Relaxed structures from a DFT study of interstitial Fe inside the layer in free-standing monolayer 2H-MoSe2

They can include metastable forms and reference structures, such as a clean host or a free molecule. Learned potentials proposed many of the starting structures, and made any amorphous part.

A slab (FeMo36Se72, charge -1, net moment 5 μB), relaxed in HSE06:
109
Lattice="19.6876 0 0 -9.8438 17.05 0 0 0 19" pbc="T T F"
Se 6.557 1.883 7.691
Se 9.85 1.883 7.691
Se 4.905 4.726 7.696
Se 8.204 4.732 7.668
Se 11.502 4.726 7.696
Se -3.274 7.57 7.741
Se -0.007 7.57 7.741
Se 3.269 7.578 7.691
Se 6.559 7.58 7.668
Se 9.848 7.58 7.668
Se 13.138 7.578 7.691
Se -4.915 10.424 7.699
Se -1.64 10.418 7.706
Se 1.634 10.424 7.699
Se 4.916 10.43 7.691
Se 8.204 10.44 7.696
Se 11.491 10.43 7.691
Se -6.566 13.272 7.741
Se -3.282 13.262 7.706
Se 0.001 13.262 7.706
Se 3.285 13.272 7.741
Se -4.932 16.101 7.741
Se -1.64 16.095 7.699
Se 1.652 16.101 7.741
Se 3.254 1.874 7.775
Se 13.153 1.874 7.775
Se 1.609 4.723 7.775
Se 14.798 4.723 7.775
Se -1.64 4.751 7.798
Se 6.559 13.296 7.775
Se 9.848 13.296 7.775
Se -8.19 16.096 7.798
Se 4.91 16.096 7.798
Se -0.062 1.859 8.038
Se 16.468 1.859 8.037
Se 8.204 16.174 8.037
Mo 8.203 2.842 9.327
Mo 6.566 5.685 9.318
Mo 9.841 5.685 9.318
Mo 4.922 8.525 9.327
Mo 8.204 8.522 9.318
Mo 11.485 8.525 9.327
Mo 4.946 2.838 9.361
Mo 11.461 2.838 9.361
Mo -3.27 5.726 9.443
Mo -0.011 5.726 9.443
Mo 3.29 5.706 9.36
Mo 13.117 5.706 9.361
Mo -4.927 8.542 9.356
Mo 1.646 8.542 9.356
Mo -1.64 8.551 9.378
Mo 6.548 11.348 9.36
Mo 9.859 11.348 9.361
Mo -6.55 11.354 9.356
Mo -3.276 11.369 9.354
Mo -0.004 11.369 9.354
Mo 3.27 11.354 9.356
Mo -8.16 14.197 9.443
Mo -4.9 14.196 9.378
Mo -1.64 14.203 9.354
Mo 1.619 14.196 9.378
Mo 4.88 14.197 9.443
Mo -6.531 17.02 9.444
Mo -3.264 17.047 9.356
Mo -0.017 17.046 9.356
Mo 3.25 17.02 9.443
Mo 1.711 2.882 9.467
Mo 14.696 2.882 9.467
Mo 8.204 14.127 9.467
Mo -1.641 3.077 9.627
Mo -9.64 16.932 9.627
Mo 6.359 16.932 9.627
Fe 18.048 0.948 11.032
Se 6.592 1.9 10.997
Se 9.815 1.9 10.997
Se 8.204 4.743 10.967
Se 4.949 4.752 10.989
Se 11.458 4.752 10.989
Se -3.299 7.649 11.04
Se 0.018 7.649 11.04
Se 3.301 7.601 10.997
Se 6.569 7.574 10.967
Se 9.838 7.574 10.967
Se 13.106 7.601 10.997
Se -4.915 10.423 11.008
Se -1.64 10.442 11.016
Se 1.635 10.423 11.008
Se 4.912 10.392 10.997
Se 8.204 10.389 10.989
Se 11.495 10.392 10.997
Se -6.509 13.21 11.04
Se 3.229 13.21 11.04
Se -3.262 13.25 11.016
Se -0.019 13.25 11.016
Se -4.851 16.083 11.04
Se -1.64 16.096 11.008
Se 1.571 16.083 11.04
Se 3.381 1.901 11.065
Se 13.026 1.901 11.065
Se 1.696 4.819 11.065
Se 14.711 4.819 11.065
Se 6.519 13.172 11.065
Se 9.888 13.172 11.065
Se -1.64 4.945 11.22
Se -8.022 15.999 11.22
Se 4.742 15.999 11.22
Se 0.284 2.059 11.332
Se 16.123 2.058 11.332
Se 8.204 15.776 11.331

A slab (FeMo36Se72, net moment 4 μB), relaxed in HSE06:
109
Lattice="19.6876 0 0 -9.8438 17.05 0 0 0 19" pbc="T T F"
Se 6.559 1.886 7.68
Se 9.852 1.883 7.679
Se 4.908 4.731 7.687
Se 8.205 4.732 7.657
Se 11.502 4.726 7.683
Se -3.271 7.56 7.737
Se -0.005 7.566 7.738
Se 3.27 7.58 7.689
Se 6.559 7.58 7.661
Se 9.848 7.579 7.657
Se 13.14 7.577 7.679
Se -4.917 10.423 7.692
Se -1.641 10.416 7.702
Se 1.635 10.423 7.698
Se 4.915 10.428 7.689
Se 8.201 10.434 7.687
Se 11.49 10.427 7.681
Se -6.577 13.278 7.731
Se -3.287 13.265 7.699
Se 0.004 13.264 7.702
Se 3.289 13.272 7.738
Se -4.944 16.107 7.731
Se -1.641 16.098 7.692
Se 1.663 16.104 7.737
Se 3.257 1.886 7.764
Se 13.159 1.876 7.764
Se -1.634 4.729 7.809
Se 1.616 4.731 7.769
Se 14.799 4.718 7.764
Se 6.555 13.284 7.769
Se 9.84 13.286 7.764
Se -8.229 16.118 7.823
Se 4.933 16.101 7.809
Se -0.033 1.864 8.013
Se 16.476 1.855 8.034
Se 8.213 16.144 8.011
Mo 6.574 0.001 9.347
Mo 9.832 0 9.348
Mo 8.207 2.843 9.317
Mo 11.464 2.838 9.349
Mo 6.57 5.685 9.311
Mo 9.842 5.685 9.308
Mo 13.118 5.704 9.349
Mo -4.928 8.536 9.349
Mo 4.924 8.524 9.325
Mo 8.205 8.518 9.311
Mo 11.486 8.522 9.317
Mo -6.558 11.357 9.347
Mo -3.28 11.37 9.347
Mo -1.643 14.207 9.347
Mo 4.95 2.844 9.352
Mo -3.274 5.708 9.438
Mo -0.001 5.721 9.442
Mo 3.295 5.706 9.358
Mo -1.64 8.544 9.375
Mo 1.646 8.54 9.356
Mo 6.55 11.343 9.358
Mo 9.856 11.341 9.352
Mo -0.005 11.37 9.351
Mo 3.272 11.355 9.356
Mo -8.181 14.197 9.432
Mo -4.911 14.202 9.369
Mo 1.626 14.199 9.374
Mo 4.89 14.191 9.441
Mo -6.542 17.037 9.433
Mo 3.264 17.033 9.438
Mo 1.714 2.888 9.463
Mo 14.697 2.882 9.46
Mo 8.2 14.121 9.462
Mo -1.607 3.027 9.628
Mo 6.423 16.929 9.628
Mo -9.721 16.977 9.65
Se 6.596 1.902 10.989
Se 9.817 1.902 10.989
Se 8.208 4.743 10.959
Se 4.957 4.754 10.985
Se 11.457 4.752 10.979
Se -3.3 7.639 11.033
Se 0.017 7.646 11.04
Se 3.304 7.602 10.996
Se 6.573 7.572 10.963
Se 9.841 7.571 10.959
Se 13.106 7.598 10.989
Se -4.92 10.423 10.998
Se -1.644 10.441 11.01
Se 1.634 10.424 11.006
Se 4.913 10.389 10.996
Se 8.205 10.38 10.986
Se 11.495 10.387 10.989
Se -6.52 13.217 11.03
Se 3.232 13.213 11.04
Se -3.269 13.254 11.006
Se -0.02 13.254 11.01
Se -4.863 16.089 11.03
Se -1.642 16.1 10.998
Se 1.58 16.089 11.033
Fe 18.034 0.956 11.134
Se 3.39 1.91 11.06
Se 13.024 1.907 11.059
Se 1.704 4.824 11.066
Se 14.705 4.818 11.059
Se 6.518 13.163 11.066
Se 9.886 13.16 11.06
Se -1.637 4.919 11.201
Se -8.053 16.016 11.179
Se 4.767 16.01 11.2
Se 0.314 2.038 11.333
Se 16.105 2.068 11.343
Se 8.236 15.76 11.332

A slab (FeMo36Se72, charge -2), relaxed in HSE06:
109
Lattice="19.6876 0 0 -9.8438 17.05 0 0 0 19" pbc="T T F"
Se 0.074 2.264 7.592
Se 7.921 15.854 7.593
Se 16.41 1.892 7.82
Se -1.641 4.947 7.782
Se 4.74 15.998 7.782
Se 3.319 1.864 7.933
Se 6.57 1.89 7.94
Se 9.83 1.887 7.919
Se 13.102 1.879 7.869
Se 4.932 4.741 7.939
Se 8.204 4.736 7.936
Se 11.482 4.738 7.912
Se 1.675 4.821 7.909
Se 14.768 4.764 7.869
Se -3.289 7.647 7.908
Se 3.288 7.604 7.939
Se 6.562 7.578 7.949
Se 9.844 7.578 7.936
Se 13.124 7.594 7.919
Se 0.011 7.658 7.91
Se -4.919 10.437 7.935
Se -1.649 10.449 7.934
Se 1.625 10.429 7.939
Se 4.903 10.401 7.939
Se 8.204 10.409 7.94
Se 11.492 10.415 7.941
Se 3.218 13.212 7.91
Se 6.507 13.189 7.909
Se 9.889 13.243 7.934
Se -3.285 13.263 7.949
Se -0.029 13.253 7.934
Se -1.654 16.091 7.934
Se 1.577 16.075 7.907
Se -6.541 13.25 7.958
Se -8.148 16.071 7.991
Se -4.902 16.09 7.958
Fe 18.471 0.702 8.562
Mo -1.592 3.091 9.383
Mo 6.371 16.884 9.384
Mo 11.489 2.83 9.545
Mo 14.769 2.84 9.477
Mo 1.671 2.885 9.502
Mo -3.272 5.737 9.523
Mo 13.138 5.686 9.545
Mo -0.017 5.765 9.532
Mo 4.843 14.182 9.533
Mo 8.181 14.161 9.503
Mo 3.24 17.015 9.523
Mo 4.934 2.843 9.585
Mo 8.211 2.842 9.582
Mo 3.296 5.717 9.58
Mo 6.57 5.683 9.591
Mo 9.851 5.679 9.576
Mo -4.926 8.544 9.575
Mo 1.641 8.549 9.59
Mo 4.919 8.527 9.599
Mo 8.208 8.519 9.591
Mo 11.489 8.518 9.583
Mo -1.641 8.561 9.575
Mo 6.541 11.337 9.581
Mo -6.549 11.353 9.596
Mo -3.282 11.373 9.598
Mo -0.013 11.374 9.595
Mo 3.261 11.354 9.59
Mo 9.848 11.356 9.586
Mo -8.164 14.173 9.622
Mo -4.903 14.197 9.614
Mo -1.646 14.206 9.597
Mo 1.609 14.191 9.575
Mo -6.512 17.034 9.621
Mo -3.262 17.045 9.595
Mo -0.018 17.044 9.574
Mo -9.696 16.965 9.715
Se 16.485 1.849 10.984
Se -0.018 1.975 11.105
Se 8.125 16.079 11.106
Se 3.259 1.922 11.211
Se 6.572 1.9 11.237
Se 9.866 1.895 11.217
Se 13.17 1.883 11.155
Se 4.92 4.739 11.234
Se 8.217 4.733 11.233
Se 11.513 4.72 11.2
Se 14.798 4.703 11.155
Se -1.643 4.797 11.191
Se 1.622 4.751 11.176
Se -3.285 7.586 11.209
Se -0.006 7.603 11.226
Se 3.275 7.586 11.246
Se 6.568 7.575 11.242
Se 9.853 7.567 11.233
Se 13.136 7.558 11.218
Se -4.917 10.411 11.246
Se -1.646 10.425 11.246
Se 1.628 10.427 11.248
Se 4.911 10.42 11.247
Se 8.2 10.419 11.235
Se 11.484 10.409 11.238
Se -0.008 13.263 11.246
Se 3.257 13.254 11.226
Se 6.541 13.27 11.177
Se 9.809 13.267 11.212
Se -1.631 16.104 11.245
Se 1.631 16.102 11.209
Se 4.868 16.074 11.191
Se -6.538 13.225 11.262
Se -3.271 13.255 11.259
Se -4.879 16.1 11.261
Se -8.033 16.005 11.408

A slab (FeMo36Se72, charge +2, net moment 2 μB), relaxed in rev-vdW-DF2:
109
Lattice="19.8217 0 0 -9.9108 17.1661 0 0 0 19" pbc="T T F"
Se -1.651 4.944 7.717
Se -8.107 16.125 7.717
Se 4.803 16.125 7.718
Se 3.325 1.905 7.827
Se 6.618 1.914 7.822
Se 9.9 1.914 7.822
Se 13.194 1.905 7.826
Se 1.661 4.787 7.827
Se 4.964 4.773 7.828
Se 8.259 4.774 7.822
Se 11.554 4.773 7.828
Se 14.858 4.787 7.826
Se 3.315 7.635 7.822
Se 6.612 7.627 7.822
Se 9.906 7.627 7.822
Se 13.204 7.636 7.821
Se -3.321 7.672 7.826
Se 0.018 7.672 7.826
Se -4.952 10.492 7.818
Se -1.652 10.501 7.821
Se 1.649 10.492 7.819
Se 4.956 10.478 7.822
Se 8.259 10.48 7.829
Se 11.562 10.478 7.822
Se -6.579 13.315 7.826
Se -3.295 13.346 7.821
Se -0.009 13.346 7.821
Se 3.275 13.315 7.826
Se 6.595 13.335 7.827
Se 9.923 13.334 7.827
Se -4.909 16.206 7.826
Se -1.652 16.209 7.819
Se 1.606 16.206 7.826
Se -0.003 1.905 7.883
Se 16.521 1.905 7.883
Se 8.259 16.216 7.883
Mo 6.63 0.007 9.5
Mo 9.888 0.006 9.5
Fe 18.17 0.954 9.5
Mo 1.695 2.885 9.5
Mo 4.968 2.859 9.5
Mo 8.259 2.87 9.5
Mo 11.55 2.858 9.5
Mo 14.823 2.886 9.5
Mo -1.652 3.263 9.5
Mo 3.308 5.734 9.5
Mo 6.613 5.725 9.5
Mo 9.905 5.725 9.5
Mo 13.211 5.734 9.5
Mo -3.301 5.761 9.5
Mo -0.002 5.761 9.5
Mo -1.652 8.604 9.5
Mo 1.669 8.6 9.5
Mo 4.963 8.578 9.5
Mo 8.259 8.576 9.5
Mo 11.555 8.578 9.5
Mo 14.849 8.6 9.5
Mo -3.303 11.444 9.5
Mo -0.001 11.444 9.5
Mo 3.297 11.421 9.5
Mo 6.599 11.435 9.5
Mo 9.919 11.435 9.5
Mo 13.22 11.421 9.5
Mo -8.224 14.288 9.5
Mo -4.938 14.295 9.5
Mo -1.652 14.304 9.5
Mo 1.634 14.295 9.5
Mo 4.92 14.288 9.5
Mo 8.259 14.256 9.5
Mo -9.562 16.965 9.5
Mo 6.259 16.965 9.5
Mo -6.574 17.144 9.5
Mo 3.271 17.144 9.5
Se -0.003 1.905 11.117
Se 16.521 1.906 11.117
Se 8.259 16.216 11.117
Se 3.325 1.906 11.174
Se 6.618 1.914 11.179
Se 9.9 1.914 11.179
Se 13.194 1.905 11.173
Se 1.66 4.787 11.173
Se 4.964 4.773 11.172
Se 8.259 4.774 11.178
Se 11.554 4.773 11.172
Se 14.858 4.787 11.173
Se 3.314 7.635 11.179
Se 6.612 7.627 11.178
Se 9.906 7.627 11.179
Se 13.204 7.635 11.178
Se -3.321 7.672 11.174
Se 0.018 7.672 11.174
Se -4.952 10.492 11.182
Se -1.652 10.5 11.179
Se 1.648 10.492 11.182
Se 4.956 10.478 11.179
Se 8.259 10.481 11.172
Se 11.562 10.478 11.179
Se -6.579 13.315 11.174
Se -3.295 13.346 11.179
Se -0.009 13.346 11.179
Se 3.275 13.315 11.174
Se 6.595 13.335 11.173
Se 9.923 13.334 11.174
Se -4.909 16.206 11.174
Se -1.652 16.209 11.182
Se 1.606 16.206 11.174
Se -1.652 4.944 11.282
Se -8.107 16.125 11.283
Se 4.803 16.125 11.283

A slab (FeMo36Se72, charge +1, net moment 3 μB), relaxed in r2SCAN+rVV10:
109
Lattice="19.822 0 0 -9.911 17.1663 0 0 0 19" pbc="T T F"
Se 6.605 1.9 7.68
Se 9.916 1.9 7.68
Se 4.948 4.763 7.682
Se 8.26 4.765 7.658
Se 11.573 4.763 7.682
Se -3.296 7.608 7.727
Se -0.005 7.608 7.727
Se 3.297 7.629 7.68
Se 6.606 7.631 7.658
Se 9.915 7.631 7.658
Se 13.224 7.629 7.68
Se -4.952 10.492 7.691
Se -1.651 10.484 7.697
Se 1.651 10.492 7.691
Se 4.953 10.497 7.68
Se 8.26 10.501 7.682
Se 11.568 10.497 7.68
Se -6.622 13.367 7.727
Se -3.308 13.355 7.697
Se 0.007 13.355 7.697
Se 3.321 13.367 7.727
Se -4.976 16.218 7.727
Se -1.65 16.21 7.691
Se 1.675 16.218 7.727
Se 3.285 1.899 7.754
Se 13.236 1.899 7.754
Se -1.651 4.738 7.807
Se 1.636 4.755 7.754
Se 14.885 4.755 7.754
Se 6.612 13.373 7.754
Se 9.909 13.373 7.754
Se -8.284 16.228 7.807
Se 4.983 16.228 7.808
Se -0.029 1.89 7.981
Se 16.549 1.89 7.981
Se 8.26 16.247 7.981
Mo 8.26 2.864 9.327
Mo 6.614 5.725 9.319
Mo 9.907 5.725 9.319
Mo 4.96 8.581 9.327
Mo 8.26 8.577 9.319
Mo 11.561 8.581 9.327
Mo 6.617 0.003 9.354
Mo 9.904 0.003 9.354
Mo 4.981 2.864 9.358
Mo 11.54 2.864 9.358
Mo -3.304 5.736 9.429
Mo 0.003 5.736 9.429
Mo 3.32 5.741 9.358
Mo 13.201 5.741 9.358
Mo -1.651 8.591 9.373
Mo 1.66 8.589 9.354
Mo 14.861 8.588 9.354
Mo -3.301 11.445 9.352
Mo 0 11.445 9.352
Mo 3.303 11.436 9.354
Mo 6.6 11.421 9.358
Mo 9.921 11.421 9.358
Mo 13.217 11.435 9.354
Mo -8.247 14.297 9.429
Mo -4.947 14.301 9.373
Mo -1.651 14.304 9.352
Mo 1.646 14.301 9.373
Mo 4.946 14.297 9.429
Mo -6.593 17.161 9.429
Mo 3.292 17.161 9.429
Mo 1.721 2.9 9.458
Mo 14.8 2.9 9.459
Mo 8.26 14.227 9.459
Mo -1.651 2.962 9.626
Mo -9.823 17.115 9.626
Mo 6.521 17.115 9.626
Se 6.638 1.915 11.005
Se 9.883 1.915 11.005
Se 4.989 4.787 10.999
Se 8.26 4.776 10.978
Se 11.531 4.787 10.999
Se 6.616 7.625 10.978
Se 9.905 7.625 10.978
Se -3.317 7.678 11.041
Se 0.016 7.678 11.041
Se 3.326 7.651 11.005
Se 13.194 7.651 11.005
Se -4.952 10.491 11.011
Se -1.651 10.504 11.018
Se 1.651 10.491 11.011
Se 4.949 10.461 11.005
Se 8.26 10.453 10.999
Se 11.572 10.461 11.005
Se -6.572 13.314 11.041
Se -3.29 13.344 11.018
Se -0.011 13.344 11.018
Se 3.27 13.314 11.041
Se -4.905 16.201 11.041
Se -1.651 16.21 11.011
Se 1.604 16.201 11.041
Fe 18.172 0.954 11.144
Se 3.407 1.921 11.071
Se 13.113 1.921 11.071
Se 1.716 4.85 11.071
Se 14.805 4.85 11.071
Se 6.569 13.256 11.071
Se 9.952 13.256 11.071
Se -1.651 4.906 11.166
Se -8.139 16.144 11.166
Se 4.838 16.144 11.166
Se 0.289 2.074 11.342
Se 16.233 2.073 11.342
Se 8.26 15.881 11.342

A slab (FeMo36Se72, charge +1, net moment 3 μB), relaxed in rev-vdW-DF2:
109
Lattice="19.8217 0 0 -9.9108 17.1661 0 0 0 19" pbc="T T F"
Se 8.261 4.766 7.647
Se 6.607 7.631 7.647
Se 9.915 7.631 7.647
Se 3.285 1.899 7.741
Se 6.605 1.901 7.669
Se 9.917 1.901 7.669
Se 13.236 1.899 7.742
Se 1.636 4.755 7.741
Se 4.948 4.763 7.671
Se 11.573 4.763 7.671
Se 14.885 4.755 7.742
Se -3.296 7.609 7.715
Se -0.004 7.609 7.715
Se 3.298 7.629 7.669
Se 13.224 7.629 7.669
Se -4.951 10.492 7.68
Se -1.65 10.484 7.686
Se 1.651 10.492 7.68
Se 4.954 10.497 7.669
Se 8.261 10.501 7.671
Se 11.568 10.497 7.669
Se -6.62 13.366 7.715
Se -3.307 13.355 7.686
Se 0.007 13.355 7.686
Se 3.32 13.367 7.715
Se 6.612 13.373 7.742
Se 9.91 13.373 7.741
Se -4.974 16.217 7.715
Se -1.65 16.21 7.68
Se 1.674 16.218 7.715
Se -1.65 4.743 7.788
Se -8.279 16.225 7.788
Se 4.979 16.225 7.788
Se -0.029 1.89 7.966
Se 16.55 1.89 7.966
Se 8.261 16.248 7.966
Mo 8.261 2.865 9.331
Mo 6.614 5.725 9.323
Mo 9.907 5.725 9.323
Mo 4.96 8.581 9.331
Mo 8.261 8.577 9.323
Mo 11.561 8.581 9.331
Mo 6.618 0.004 9.358
Mo 9.904 0.004 9.358
Mo 4.981 2.865 9.361
Mo 11.541 2.865 9.362
Mo -3.303 5.736 9.431
Mo 0.003 5.736 9.431
Mo 3.32 5.741 9.361
Mo 13.201 5.74 9.362
Mo -1.65 8.592 9.376
Mo 1.661 8.589 9.358
Mo 14.861 8.589 9.358
Mo -3.301 11.445 9.356
Mo 0.001 11.445 9.356
Mo 3.304 11.435 9.358
Mo 6.6 11.422 9.362
Mo 9.921 11.422 9.362
Mo 13.217 11.435 9.358
Mo -8.245 14.297 9.431
Mo -4.946 14.301 9.376
Mo -1.65 14.304 9.356
Mo 1.646 14.301 9.376
Mo 4.945 14.297 9.431
Mo -6.593 17.16 9.431
Mo 3.293 17.16 9.431
Mo 1.721 2.9 9.459
Mo 14.801 2.899 9.46
Mo 8.261 14.228 9.46
Mo -1.65 2.974 9.624
Mo -9.811 17.109 9.624
Mo 6.511 17.109 9.624
Se 6.638 1.915 11.024
Se 9.884 1.915 11.024
Se 4.989 4.787 11.019
Se 8.261 4.777 10.998
Se 11.533 4.787 11.019
Se 6.616 7.625 10.998
Se 9.905 7.625 10.998
Se 3.327 7.65 11.024
Se 13.195 7.65 11.024
Se -4.952 10.491 11.031
Se -1.65 10.504 11.037
Se 1.652 10.491 11.031
Se 4.95 10.461 11.024
Se 8.261 10.454 11.019
Se 11.572 10.461 11.024
Se -3.29 13.344 11.037
Se -0.01 13.344 11.037
Se -1.65 16.21 11.031
Fe 18.172 0.954 11.108
Se 3.407 1.919 11.089
Se 13.115 1.919 11.09
Se 1.715 4.85 11.089
Se 14.807 4.85 11.09
Se -3.317 7.678 11.059
Se 0.017 7.678 11.059
Se -6.571 13.314 11.059
Se 3.271 13.314 11.059
Se 6.569 13.258 11.09
Se 9.953 13.258 11.09
Se -4.904 16.201 11.059
Se 1.604 16.201 11.059
Se -1.65 4.911 11.186
Se -8.134 16.141 11.186
Se 4.834 16.141 11.186
Se 0.286 2.072 11.353
Se 16.236 2.071 11.353
Se 8.261 15.885 11.353

A slab (FeMo36Se72, net moment 2 μB), relaxed in rev-vdW-DF2:
109
Lattice="19.8217 0 0 -9.9108 17.1661 0 0 0 19" pbc="T T F"
Se -1.653 4.96 7.729
Se -8.093 16.116 7.729
Se 4.791 16.117 7.729
Se 3.318 1.895 7.829
Se 6.615 1.909 7.824
Se 9.903 1.909 7.824
Se 13.2 1.896 7.829
Se 1.649 4.786 7.829
Se 4.955 4.768 7.833
Se 8.259 4.772 7.826
Se 11.563 4.768 7.833
Se 14.869 4.787 7.829
Se 3.309 7.636 7.824
Se 6.61 7.628 7.826
Se 9.908 7.628 7.826
Se 13.209 7.636 7.824
Se -3.317 7.685 7.824
Se 0.013 7.685 7.824
Se -4.949 10.494 7.818
Se -1.652 10.507 7.818
Se 1.645 10.494 7.818
Se 4.953 10.482 7.824
Se 8.259 10.491 7.833
Se 11.565 10.482 7.824
Se -6.565 13.312 7.824
Se -3.289 13.343 7.818
Se -0.015 13.343 7.818
Se 3.262 13.312 7.824
Se 6.59 13.345 7.829
Se 9.929 13.344 7.829
Se -4.901 16.196 7.824
Se -1.652 16.204 7.818
Se 1.597 16.196 7.824
Se 0.001 1.908 7.893
Se 16.515 1.909 7.892
Se 8.26 16.209 7.892
Mo 6.634 -0.001 9.5
Mo 9.884 -0.001 9.5
Fe 18.17 0.954 9.504
Mo 1.694 2.885 9.5
Mo 4.966 2.851 9.5
Mo 8.259 2.865 9.5
Mo 11.552 2.852 9.5
Mo 14.824 2.886 9.5
Mo -1.653 3.254 9.5
Mo 3.3 5.736 9.5
Mo 6.609 5.723 9.5
Mo 9.909 5.723 9.5
Mo 13.217 5.736 9.5
Mo -3.289 5.791 9.5
Mo -0.015 5.79 9.5
Mo -4.968 8.607 9.5
Mo -1.652 8.62 9.5
Mo 1.664 8.607 9.5
Mo 4.959 8.581 9.5
Mo 8.259 8.581 9.5
Mo 11.559 8.581 9.5
Mo -6.593 11.421 9.5
Mo -3.299 11.447 9.5
Mo -0.004 11.447 9.5
Mo 3.289 11.421 9.5
Mo 6.594 11.44 9.5
Mo 9.925 11.439 9.5
Mo -8.192 14.283 9.5
Mo -4.923 14.286 9.5
Mo -1.652 14.3 9.5
Mo 1.62 14.286 9.5
Mo 4.889 14.283 9.5
Mo 8.26 14.256 9.5
Mo -9.571 16.969 9.5
Mo 6.268 16.97 9.501
Mo -6.555 17.119 9.5
Mo 3.251 17.119 9.5
Se 0.002 1.909 11.109
Se 16.515 1.91 11.11
Se 8.26 16.209 11.11
Se 3.318 1.895 11.171
Se 6.615 1.909 11.175
Se 9.902 1.909 11.175
Se 13.2 1.896 11.171
Se 1.649 4.787 11.171
Se 4.955 4.768 11.167
Se 8.259 4.771 11.174
Se 11.563 4.768 11.167
Se 14.869 4.788 11.171
Se 3.309 7.636 11.175
Se 6.61 7.628 11.174
Se 9.908 7.628 11.173
Se 13.209 7.636 11.175
Se -3.317 7.686 11.175
Se 0.013 7.685 11.175
Se -4.949 10.494 11.181
Se -1.652 10.507 11.181
Se 1.645 10.494 11.181
Se 4.953 10.482 11.175
Se 8.259 10.491 11.167
Se 11.565 10.482 11.175
Se -6.565 13.312 11.175
Se -3.289 13.343 11.181
Se -0.015 13.343 11.181
Se 3.262 13.312 11.175
Se 6.59 13.345 11.171
Se 9.929 13.344 11.171
Se -4.9 16.196 11.175
Se -1.652 16.204 11.181
Se 1.597 16.196 11.175
Se -1.652 4.96 11.271
Se -8.093 16.116 11.271
Se 4.789 16.117 11.271

A slab (FeMo36Se72, charge -1, net moment 1 μB), relaxed in rev-vdW-DF2:
109
Lattice="19.8217 0 0 -9.9108 17.1661 0 0 0 19" pbc="T T F"
Se 0.109 2.335 7.575
Se 7.942 15.904 7.575
Se 16.491 1.923 7.788
Se -1.66 4.967 7.801
Se 4.779 16.12 7.802
Se 3.352 1.89 7.933
Se 9.894 1.902 7.939
Se 13.179 1.896 7.882
Se 11.554 4.773 7.932
Se 14.858 4.805 7.882
Se 1.701 4.872 7.92
Se 13.21 7.646 7.939
Se -3.313 7.695 7.925
Se 0.012 7.703 7.932
Se 3.246 13.304 7.932
Se 6.542 13.257 7.92
Se 9.95 13.318 7.933
Se 1.591 16.188 7.926
Se 6.619 1.906 7.955
Se 4.972 4.779 7.96
Se 8.259 4.771 7.959
Se 6.607 7.63 7.974
Se 9.908 7.628 7.959
Se 3.315 7.658 7.965
Se -4.952 10.505 7.951
Se -1.657 10.516 7.954
Se 1.64 10.497 7.963
Se 4.937 10.466 7.965
Se 8.258 10.471 7.96
Se 11.569 10.481 7.955
Se -6.586 13.335 7.962
Se -0.025 13.343 7.955
Se -3.303 13.351 7.962
Se -8.194 16.175 7.95
Se -4.931 16.202 7.962
Se -1.663 16.202 7.951
Fe 18.594 0.709 8.406
Mo -1.621 3.065 9.398
Mo 6.446 17.037 9.399
Mo 1.689 2.913 9.53
Mo 14.863 2.863 9.508
Mo 8.233 14.246 9.53
Mo 6.623 -0.001 9.63
Mo 4.969 2.863 9.621
Mo 8.266 2.861 9.627
Mo 11.564 2.853 9.588
Mo 6.615 5.722 9.639
Mo 9.917 5.718 9.623
Mo 13.222 5.725 9.588
Mo -3.299 5.765 9.561
Mo -0.012 5.783 9.569
Mo 3.323 5.755 9.628
Mo -4.96 8.598 9.616
Mo -1.654 8.611 9.617
Mo 1.653 8.602 9.637
Mo 8.263 8.576 9.639
Mo 11.566 8.577 9.627
Mo -6.599 11.431 9.63
Mo -3.305 11.449 9.636
Mo -0.01 11.45 9.639
Mo 3.288 11.433 9.637
Mo 6.589 11.411 9.628
Mo 9.916 11.432 9.621
Mo -8.231 14.285 9.633
Mo -4.942 14.297 9.641
Mo -1.657 14.304 9.636
Mo 1.627 14.293 9.617
Mo 4.896 14.285 9.57
Mo 3.269 17.141 9.561
Mo -6.576 17.151 9.633
Mo -0.016 17.163 9.616
Mo 4.955 8.584 9.651
Mo -9.76 17.08 9.673
Se 16.587 1.868 11.042
Se -0.013 1.961 11.131
Se 8.207 16.197 11.131
Se 13.257 1.901 11.217
Se 14.893 4.735 11.217
Se -1.657 4.794 11.234
Se 1.636 4.777 11.242
Se 6.592 13.361 11.242
Se 4.931 16.204 11.234
Se 3.278 1.927 11.261
Se 6.613 1.911 11.301
Se 9.931 1.908 11.284
Se 4.956 4.766 11.303
Se 8.274 4.764 11.303
Se 11.589 4.753 11.269
Se -3.308 7.629 11.273
Se -0.009 7.639 11.288
Se 3.298 7.636 11.319
Se 6.614 7.625 11.317
Se 9.922 7.619 11.303
Se 13.224 7.611 11.284
Se -4.954 10.484 11.306
Se -1.659 10.493 11.31
Se 1.64 10.497 11.316
Se 4.947 10.492 11.319
Se 8.262 10.491 11.303
Se 11.562 10.484 11.301
Se -6.597 13.329 11.307
Se -3.3 13.349 11.316
Se -0.006 13.356 11.31
Se 3.29 13.354 11.288
Se 9.881 13.363 11.261
Se -4.93 16.214 11.307
Se -1.646 16.215 11.306
Se 1.65 16.216 11.273
Se -8.128 16.137 11.425
